Relaxed structures from a DFT study of these cases:
- Cu in place of one Al atom in the top plane of the Al(111) surface
- Cu in place of one Al atom 2.4 Å below the Al(111) surface
- Cu in place of one Al atom 4.7 Å below the Al(111) surface

They can include metastable forms, forms that only their symmetry keeps from distorting, and reference structures, such as a clean host or a free molecule. Many lattices were held, and may come from another functional. Learned potentials proposed many of the starting structures, and made any amorphous part.

A slab (41 Al and 1 Cu atoms), relaxed in rev-vdW-DF2 with the first 14 atoms held:
42
Lattice="7.553 0 0 -3.7765 6.5411 0 0 0 25.2" pbc="T T F"
Al 4.316 0.623 5.5
Al -0.54 1.557 5.5
Al 2.158 2.492 5.5
Al 4.856 3.426 5.5
Al 0 4.361 5.5
Al 2.697 5.295 5.5
Al -2.158 6.23 5.5
Al 5.935 0.311 7.831
Al 1.079 1.246 7.831
Al 3.776 2.18 7.831
Al -1.079 3.115 7.831
Al 1.618 4.049 7.831
Al 4.316 4.984 7.831
Al -0.54 5.918 7.831
Al 2.7 0.933 10.146
Al 5.395 1.873 10.147
Al 0.545 2.805 10.148
Al 3.234 3.737 10.146
Al -1.62 4.667 10.148
Al 1.075 5.611 10.148
Al 0 0.001 10.169
Al 4.314 0.627 12.565
Al -0.547 1.564 12.562
Al 2.161 2.492 12.565
Al 4.853 3.425 12.565
Al 0 4.361 12.562
Al 2.696 5.286 12.561
Al -2.15 6.234 12.561
Al 5.947 0.319 14.889
Al 1.078 1.231 14.891
Al 3.776 2.181 14.924
Al -1.103 3.139 14.897
Al 1.609 4.018 14.897
Al 4.302 4.993 14.89
Al -0.508 5.928 14.897
Cu 7.549 0.001 16.93
Al 2.647 0.922 17.276
Al 5.433 1.834 17.275
Al 0.517 2.76 17.264
Al 3.25 3.791 17.275
Al -1.647 4.717 17.264
Al 1.129 5.611 17.264

A slab (41 Al and 1 Cu atoms), relaxed in rev-vdW-DF2 with the first 14 atoms held:
42
Lattice="7.553 0 0 -3.7765 6.5411 0 0 0 25.2" pbc="T T F"
Al 4.316 0.623 5.5
Al -0.54 1.557 5.5
Al 2.158 2.492 5.5
Al 4.856 3.426 5.5
Al 0 4.361 5.5
Al 2.697 5.295 5.5
Al -2.158 6.23 5.5
Al 5.935 0.311 7.831
Al 1.079 1.246 7.831
Al 3.776 2.18 7.831
Al -1.079 3.115 7.831
Al 1.618 4.049 7.831
Al 4.316 4.984 7.831
Al -0.54 5.918 7.831
Al 0 -0.001 10.153
Al 2.697 0.936 10.156
Al 5.394 1.872 10.153
Al 0.546 2.806 10.158
Al 3.232 3.744 10.158
Al -1.617 4.673 10.156
Al 1.073 5.605 10.157
Al 4.298 0.643 12.545
Al -0.55 1.539 12.542
Al 4.877 3.433 12.545
Al 2.146 2.513 12.577
Al 0.017 4.363 12.574
Al 2.686 5.283 12.576
Al -2.161 6.233 12.565
Cu 1.615 4.052 14.83
Al 5.912 0.277 14.865
Al 1.091 1.283 14.873
Al 3.754 2.223 14.865
Al -1.032 3.119 14.863
Al 4.274 4.98 14.875
Al -0.513 5.89 14.873
Al 5.395 1.876 17.228
Al 0.561 2.835 17.216
Al 3.202 3.743 17.218
Al 1.094 5.58 17.215
Al -0.001 0.02 17.257
Al 2.713 0.931 17.252
Al -1.63 4.667 17.252

A slab (41 Al and 1 Cu atoms), relaxed in rev-vdW-DF2 with the first 14 atoms held:
42
Lattice="7.553 0 0 -3.7765 6.5411 0 0 0 25.2" pbc="T T F"
Al 4.316 0.623 5.5
Al -0.54 1.557 5.5
Al 2.158 2.492 5.5
Al 4.856 3.426 5.5
Al 0 4.361 5.5
Al 2.697 5.295 5.5
Al -2.158 6.23 5.5
Al 5.935 0.311 7.831
Al 1.079 1.246 7.831
Al 3.776 2.18 7.831
Al -1.079 3.115 7.831
Al 1.618 4.049 7.831
Al 4.316 4.984 7.831
Al -0.54 5.918 7.831
Al 0.015 0.002 10.128
Al 0.541 2.803 10.143
Al 3.229 3.749 10.13
Al -1.622 4.659 10.131
Al 2.72 0.934 10.163
Al 5.386 1.854 10.16
Al 1.069 5.625 10.162
Al -0.573 1.549 12.506
Al 2.18 2.469 12.503
Al 4.854 3.396 12.497
Al 0.01 4.392 12.506
Al 2.671 5.314 12.498
Al -2.132 6.245 12.5
Cu 4.315 0.622 12.579
Al 5.92 0.307 14.764
Al 1.052 1.248 14.805
Al 3.786 2.175 14.761
Al -1.068 3.139 14.801
Al 1.631 4.029 14.802
Al 4.313 4.985 14.789
Al -0.541 5.933 14.763
Al 2.694 0.931 17.156
Al 5.382 1.866 17.154
Al 0.533 2.806 17.178
Al 3.232 3.737 17.166
Al -1.627 4.676 17.165
Al 1.072 5.614 17.153
Al 3.765 6.54 17.167
